Relaxed structures: F-43m BeS(110) on Pca21 ZrO2(100)

3 cells of BeS(110) on 2 of ZrO2(100), with [001] along [010]; the film is strained by +4.1% and −1.4% in the plane and −0.9% along its normal. The learned potential PET-MAD placed the film on the substrate, for up to three pairs of terminations. DFT then relaxed up to 6 Å on each side of the interface, with the rest of the substrate held and the rest of the film rigid, and the same atoms of each slab alone.

The strained slab of F-43m BeS(110) alone (33 Be and 33 S atoms), relaxed in r2SCAN+rVV10:
66
Lattice="5.0641 0 0 0 10.1708 0 0 0 30.24" pbc="T T F"
S 3.812 0.602 6.554
S 3.812 3.992 6.554
S 3.812 7.383 6.554
Be 4.79 2.297 7.022
Be 4.79 5.687 7.022
Be 4.79 9.078 7.022
Be 2.584 0.602 8.255
S 1.322 2.298 8.309
Be 2.585 3.993 8.255
S 1.321 5.688 8.309
Be 2.585 7.383 8.256
S 1.321 9.078 8.309
S 3.839 0.603 10.01
Be 0.049 2.298 10.03
S 3.839 3.993 10.01
Be 0.049 5.688 10.03
S 3.839 7.383 10.011
Be 0.049 9.079 10.03
Be 2.584 0.603 11.713
S 1.318 2.299 11.713
Be 2.584 3.994 11.713
S 1.318 5.689 11.713
Be 2.584 7.384 11.713
S 1.318 9.079 11.713
S 3.85 0.603 13.417
Be 0.052 2.299 13.417
S 3.85 3.994 13.417
Be 0.052 5.689 13.417
S 3.85 7.384 13.417
Be 0.052 9.079 13.417
Be 2.584 0.603 15.121
S 1.318 2.299 15.121
Be 2.584 3.994 15.121
S 1.318 5.689 15.121
Be 2.584 7.384 15.121
S 1.318 9.079 15.121
S 3.85 0.603 16.825
Be 0.052 2.299 16.825
S 3.85 3.994 16.825
Be 0.052 5.689 16.825
S 3.85 7.384 16.825
Be 0.052 9.079 16.825
Be 2.584 0.603 18.529
S 1.318 2.299 18.529
Be 2.584 3.994 18.529
S 1.318 5.689 18.529
Be 2.584 7.384 18.529
S 1.318 9.079 18.529
S 3.843 0.602 20.229
Be 0.048 2.297 20.203
S 3.843 3.992 20.229
Be 0.048 5.687 20.203
S 3.843 7.383 20.229
Be 0.048 9.078 20.203
S 1.321 2.297 21.92
S 1.321 5.687 21.92
S 1.321 9.077 21.92
Be 2.582 0.601 21.964
Be 2.582 3.992 21.964
Be 2.582 7.382 21.964
Be 4.77 2.295 23.186
Be 4.77 5.685 23.186
Be 4.77 9.075 23.186
S 3.801 0.599 23.676
S 3.801 3.989 23.676
S 3.801 7.38 23.676
